Relaxed surfaces of Ba6BiScB6O18 (R-3)

Miller indices refer to the conventional cell with roughly a = 12.8 Å, c = 9.5 Å. A slab's termination, or an adsorbate's site, needn't be the most stable one. Unless it was free, the lattice is the bulk crystal's, which may come from another functional.

A (11-20) slab (12 B, 12 Ba, 2 Bi, 36 O and 2 Sc atoms), relaxed in r2SCAN+rVV10:
64
Lattice="8.0389 0 0 3.752 8.7412 0 0 0 28.7384" pbc="T T F"
O 5.099 2.716 7.958
Ba 4.704 5.299 8.025
Ba 6.318 0.325 8.795
B 4.441 2.598 9.135
O 6.794 5.539 9.32
B 8.134 5.902 9.543
O 3.999 7.301 9.539
O 4.02 1.378 9.623
O 9.134 4.992 9.578
O 8.404 7.251 9.827
O 4.134 3.747 9.9
O 7.093 2.122 10.441
Ba 1.623 2.61 10.608
B 4.9 7.376 10.57
O 5.651 8.496 10.837
Sc 7.683 8.719 11.129
Bi 6.041 4.374 11.217
O 6.063 0.284 11.533
O 4.942 6.335 11.536
B 6.98 1.333 11.582
Ba 10.262 6.24 11.718
O 3.369 1.522 12.509
O 7.811 5.196 12.481
O 7.762 1.567 12.678
B 3.649 2.852 12.784
O 2.64 3.772 12.873
O 7.781 7.539 12.876
O 4.972 3.22 13.021
B 7.41 6.271 13.28
Ba 5.233 8.379 13.623
Ba 5.518 0.795 14.236
O 10.984 7.055 14.31
O 6.702 6.056 14.428
Ba 8.417 3.576 14.502
Ba 4.414 4.733 15.115
B 10.276 6.841 15.458
O 0.924 1.151 15.717
O 3.256 0.598 15.865
O 9.906 5.572 15.862
B 2.247 1.518 15.955
O 6.172 2.804 16.06
O 2.526 2.849 16.229
O 9.875 7.916 16.258
Ba 7.425 6.872 17.02
B 6.954 3.037 17.156
O 7.871 4.086 17.205
O 4.706 6.777 17.203
Bi 11.645 8.738 17.522
Sc 1.965 4.393 17.61
O 3.996 4.616 17.901
Ba 4.272 1.761 18.131
B 4.747 5.735 18.168
O 6.841 2.248 18.298
O 1.761 0.623 18.839
O 9.282 5.861 18.912
O 1.876 2.993 19.116
O 5.648 5.811 19.2
B 9.552 7.21 19.195
O 8.552 8.12 19.161
O 10.892 7.573 19.419
B 1.454 1.773 19.603
Ba 7.617 4.046 19.943
Ba 4.943 7.813 20.713
O 0.797 1.654 20.781

A (3-2-12) slab (24 B, 24 Ba, 4 Bi, 72 O and 4 Sc atoms), relaxed in r2SCAN+rVV10:
128
Lattice="9.7358 0 0 -3.5398 14.6903 0 0 0 28.9594" pbc="T T F"
O 7.837 7.604 8.452
O 0 9.15 8.735
O 5.454 10.975 8.797
O 8.974 0.914 9.024
Ba 5.301 2.61 9.087
O 3.237 4.913 9.103
B -0.924 8.172 9.169
O 5.614 5.21 9.255
Ba 4.116 13.381 9.332
B 6.542 11.445 9.43
O 4.553 0.2 9.497
B 8.798 2.15 9.517
O 0.171 3.067 9.497
O 2.258 11.385 9.463
Bi 0.005 11.131 9.626
B 4.382 5.521 9.691
Ba 5.783 8.574 9.718
Ba 1.678 0.222 9.85
Ba 1.851 7.568 9.789
O -3.072 12.784 9.752
O 7.628 2.608 10.086
Sc 1.823 3.934 10.065
Ba 8.052 5.308 10.056
O -2.255 10.577 10.052
O -0.65 7.659 10.443
O 3.311 9.432 10.428
B 3.085 10.777 10.373
B 1.039 14.115 10.623
O 4.159 6.444 10.707
O -0.043 13.321 10.981
O 2.727 2.505 11.072
O 1.098 5.22 11.357
O 3.713 11.578 11.351
O 2.121 14.187 11.509
O 4.909 3.306 11.592
O 0.536 10.361 11.602
B 3.799 2.612 11.99
Ba 6.469 11.781 12.283
O 4.822 14.066 12.338
B 1.796 5.86 12.404
O 0.927 0.045 12.467
O 7.245 5.948 12.543
O 1.607 7.181 12.638
O 6.025 9.06 12.577
Ba 6.762 1.782 12.741
B 0.362 11.167 12.741
Bi 4.953 5.588 12.826
Ba -0.933 8.349 12.819
Sc 3.132 12.942 12.81
B 9.389 0.054 12.957
Ba 3.106 9.398 13.034
O 3.696 2.003 13.199
O 2.599 5.061 13.204
Ba 0.933 2.81 13.276
O -0.86 11.242 13.344
O 1.469 11.743 13.334
O 8.269 3.944 13.427
B 8.017 5.282 13.508
Ba -0.208 14.017 13.542
B 5.913 8.381 13.748
O 4.809 7.528 13.973
O 9.072 0.873 14.055
O 4.26 11.706 14.169
O 2.515 14.225 14.409
O -1.187 6.038 14.551
O 6.804 8.557 14.79
O 5.532 4.699 14.905
O 6.255 12.735 14.986
B 5.151 11.881 15.212
Ba 1.536 6.245 15.417
B 6.587 0.29 15.451
O 6.335 1.628 15.532
O -0.141 8.519 15.625
O 2.189 9.02 15.615
Ba 3.935 2.763 15.683
O 2.269 0.511 15.755
O 1.171 3.569 15.76
Ba -1.777 10.865 15.926
B 5.215 5.518 16.002
Sc 7.931 7.32 16.149
Ba 2.262 11.913 16.14
Bi 6.111 14.675 16.134
Ba 7.842 3.79 16.218
B 0.966 9.096 16.218
O -0.279 13.082 16.321
O 5.039 11.203 16.383
O 3.819 14.314 16.416
O 3.941 5.527 16.493
O 6.242 6.196 16.621
B -0.468 14.402 16.556
Ba 4.595 8.481 16.676
B 1.069 2.96 16.969
O -0.041 2.266 17.367
O 0.792 9.901 17.358
O -0.792 6.075 17.451
O 3.77 0.352 17.602
O 7.351 8.685 17.608
O 2.141 3.067 17.887
O 1.371 6.941 17.979
B 0.289 6.147 18.336
O -2.83 13.818 18.253
O -1.983 10.83 18.532
O 1.979 12.603 18.517
B -1.756 9.485 18.586
Ba 6.551 0.264 18.903
Sc 3.045 1.638 18.894
O 6.976 2.964 18.873
O 3.583 9.685 18.908
Ba 3.19 5.35 19.11
O 4.4 7.479 19.208
Ba 5.281 11.689 19.242
Ba -0.523 12.695 19.17
B 0.486 0.051 19.269
Bi 1.323 9.131 19.334
B 5.806 3.422 19.442
O 4.697 2.505 19.462
O 0.315 5.372 19.462
B 4.522 8.817 19.53
O -0.93 8.877 19.496
Ba 6.948 6.882 19.627
O 8.99 0.362 19.704
B 2.253 12.091 19.79
O 1.631 0.659 19.857
Ba -0.433 2.962 19.873
O 5.63 4.658 19.936
O 5.61 9.287 20.162
O 1.328 11.113 20.225
O 3.227 12.658 20.507

A (10-11) slab (24 B, 24 Ba, 4 Bi, 72 O and 4 Sc atoms), relaxed in r2SCAN+rVV10:
128
Lattice="8.0389 0 0 -3.752 15.4958 0 0 0 30.3583" pbc="T T F"
O -0.122 11.54 7.349
O -2.286 15.47 7.638
Sc 0.592 10.046 8.136
B 1.38 1.072 8.213
O 2.608 9.916 8.2
O -0.449 8.349 8.59
Ba -0.8 13.475 8.611
O 4.962 0.246 8.686
O 4.159 8.126 8.789
O 1.424 2.157 8.883
Ba 4.714 5.751 9.087
B 3.276 9.101 9.076
B -0.09 7.32 9.407
B 1.865 14.925 9.515
O 1.237 6.926 9.599
O 3.273 14.811 9.67
Ba 2.872 12.127 9.788
Ba 0.548 4.436 9.964
O 0.342 10.906 10.016
O -1.077 6.607 10.086
O 5.901 3.532 10.227
O 1.138 14.015 10.282
Ba 3.821 1.736 10.364
Ba -2.135 9.321 10.479
O 3.146 9.46 10.463
O 5.107 11.811 11.087
O 2.882 4.184 11.15
B 6.472 2.874 11.279
B 0.737 10.491 11.265
O -1.977 14.012 11.292
Bi 0.01 0.062 11.41
O 4.104 6.213 11.509
O 6.156 1.535 11.57
Bi 2.166 7.758 11.569
O 0.377 9.189 11.673
B -2.254 12.752 11.808
B 3.667 4.97 11.959
O -0.68 3.521 12.12
O 1.367 11.329 12.14
Ba 0.556 13.899 12.728
O 3.37 14.102 12.719
Ba 6.473 6.128 12.833
O 3.178 1.082 12.959
O 1.051 6.029 12.968
O 5.436 8.778 13.102
O -1.81 12.425 13.097
O 4.081 4.548 13.22
Ba 3.686 11.149 13.442
O 0.882 0.842 13.647
Ba 1.537 3.419 13.609
O 3.105 8.585 13.644
B 2.212 0.463 13.713
B 4.424 8.173 13.796
Ba 5.529 2.24 14.075
Ba -0.329 10.002 14.088
B 3.328 14.345 14.12
B 1.097 6.44 14.293
O -1.192 14.98 14.642
O 2.394 15.184 14.636
O 4.699 7.17 14.722
O 0.236 7.389 14.773
O 4.143 13.59 14.941
O 2.001 5.805 15.144
Sc -1.872 13.053 15.101
O 0.142 12.508 15.214
Sc 4.016 5.26 15.257
O 6.04 4.722 15.417
O 1.908 10.924 15.585
O -2.555 11.142 15.636
O -0.251 3.129 15.722
O 3.335 3.332 15.716
B 1.046 11.873 16.065
B 6.855 3.968 16.239
Ba 0.367 0.577 16.283
Ba 2.473 8.311 16.271
B 3.684 2.354 16.646
B -2.28 10.139 16.563
O 5.013 1.975 16.711
O -0.962 9.728 16.714
Ba 0.606 14.894 16.749
Ba -1.543 7.164 16.917
O -1.937 13.765 17.138
O 3.953 5.888 17.261
O 4.746 9.535 17.256
O 2.718 1.735 17.399
O 1.092 12.284 17.39
Ba 3.71 12.185 17.526
O 6.813 4.21 17.639
Ba 1.587 4.414 17.63
O 0.777 6.984 18.218
O 2.823 14.791 18.238
B -1.523 13.342 18.399
B 4.397 5.561 18.55
O 1.767 9.123 18.685
O -0.261 1.282 18.788
Bi -0.023 10.555 18.79
O -1.96 12.1 18.849
Bi 5.885 2.755 18.948
O 4.121 4.3 19.066
B 1.406 7.822 19.094
B 3.711 15.439 19.079
O -0.738 14.128 19.208
O 5.075 6.502 19.271
O -1.002 8.853 19.896
Ba 4.278 8.992 19.879
Ba 2.074 1.081 19.994
O 1.006 4.298 20.076
O 4.282 14.781 20.132
O 1.801 7.406 20.342
O 3.221 11.706 20.272
Ba 1.595 13.877 20.394
Ba -0.729 6.185 20.571
O 6.91 3.502 20.688
B 0.279 3.388 20.844
O 0.906 11.386 20.759
B 2.234 10.993 20.951
B -1.133 9.212 21.282
Ba -2.57 12.562 21.271
O 4.471 0.66 21.475
O -2.015 10.186 21.569
O 0.934 2.571 21.672
Ba 2.943 4.838 21.748
O 2.592 9.964 21.768
B 4.516 1.745 22.145
Sc 1.551 8.266 22.222
O -0.465 8.397 22.158
O 4.429 2.843 22.721
O 2.266 6.772 23.009

A (11-20) slab (18 B, 18 Ba, 3 Bi, 54 O and 3 Sc atoms), relaxed in r2SCAN+rVV10 with the first 38 atoms held:
96
Lattice="8.0389 0 0 3.752 8.7412 0 0 0 35.1359" pbc="T T F"
Ba 5.257 8.382 13.669
Ba 5.533 0.789 14.297
O 10.958 7.102 14.335
Ba 8.402 3.581 14.441
O 6.728 6.01 14.403
Ba 4.39 4.73 15.07
B 10.287 6.881 15.504
O 0.917 1.201 15.74
O 3.242 0.605 15.849
O 9.874 5.607 15.867
B 2.253 1.539 15.975
O 6.136 2.814 16.054
O 2.547 2.864 16.263
O 9.928 7.946 16.335
Ba 7.452 6.866 16.939
O 4.798 6.697 16.973
B 7.007 2.948 17.097
O 7.878 4.026 17.172
Bi 0 0 17.568
Sc 1.876 4.371 17.568
O 3.913 4.716 17.964
B 4.784 5.793 18.039
Ba 4.339 1.875 18.197
O 6.993 2.044 18.162
O 1.863 0.795 18.801
O 9.244 5.878 18.873
O 5.655 5.927 19.082
B 9.538 7.203 19.161
O 1.916 3.134 19.269
O 8.549 8.136 19.287
O 10.874 7.54 19.396
B 1.504 1.86 19.632
Ba 7.401 4.011 20.066
O 5.063 2.731 20.733
Ba 3.389 5.16 20.695
O 0.833 1.64 20.801
Ba 6.258 7.952 20.838
Ba 6.534 0.36 21.467
O 5.111 2.722 7.966
Ba 4.708 5.314 8.032
Ba 6.327 0.337 8.814
B 4.446 2.606 9.14
O 6.81 5.544 9.314
B 8.15 5.912 9.546
O 4.026 1.389 9.634
O 9.155 5.007 9.572
O 4.011 7.314 9.555
O 8.412 7.26 9.84
O 4.133 3.759 9.897
O 7.104 2.133 10.465
Ba 1.634 2.62 10.613
B 4.912 7.388 10.589
O 5.662 8.505 10.858
Sc 7.693 8.729 11.146
Bi 6.048 4.38 11.203
O 6.071 0.293 11.551
B 6.989 1.339 11.605
O 4.953 6.342 11.55
Ba 10.277 6.264 11.725
O 7.836 5.207 12.436
O 3.37 1.52 12.524
O 7.779 1.563 12.697
B 3.669 2.846 12.784
O 2.668 3.779 12.882
O 7.79 7.541 12.889
O 4.997 3.202 13.006
B 7.429 6.263 13.259
B 4.362 2.478 21.877
O 6.794 5.539 22.13
O 4.001 1.2 22.247
O 9.122 4.962 22.254
B 8.122 5.895 22.352
O 4.012 7.178 22.439
O 8.421 7.221 22.612
O 3.954 3.534 22.699
Ba 1.514 2.478 23.411
B 4.802 7.402 23.531
O 6.837 2.399 23.586
O 5.72 8.448 23.585
Bi 5.743 4.361 23.933
Sc 4.098 0.012 23.99
O 6.129 0.236 24.278
B 6.879 1.353 24.547
Ba 10.157 6.121 24.523
O 4.687 6.608 24.671
O 7.657 4.982 25.238
O 3.379 1.481 25.296
O 7.765 7.352 25.502
O 7.78 1.427 25.581
B 3.641 2.829 25.59
O 2.636 3.734 25.564
O 4.981 3.197 25.822
B 7.345 6.135 25.996
Ba 5.464 8.404 26.322
Ba 7.083 3.427 27.104
O 6.68 6.019 27.169
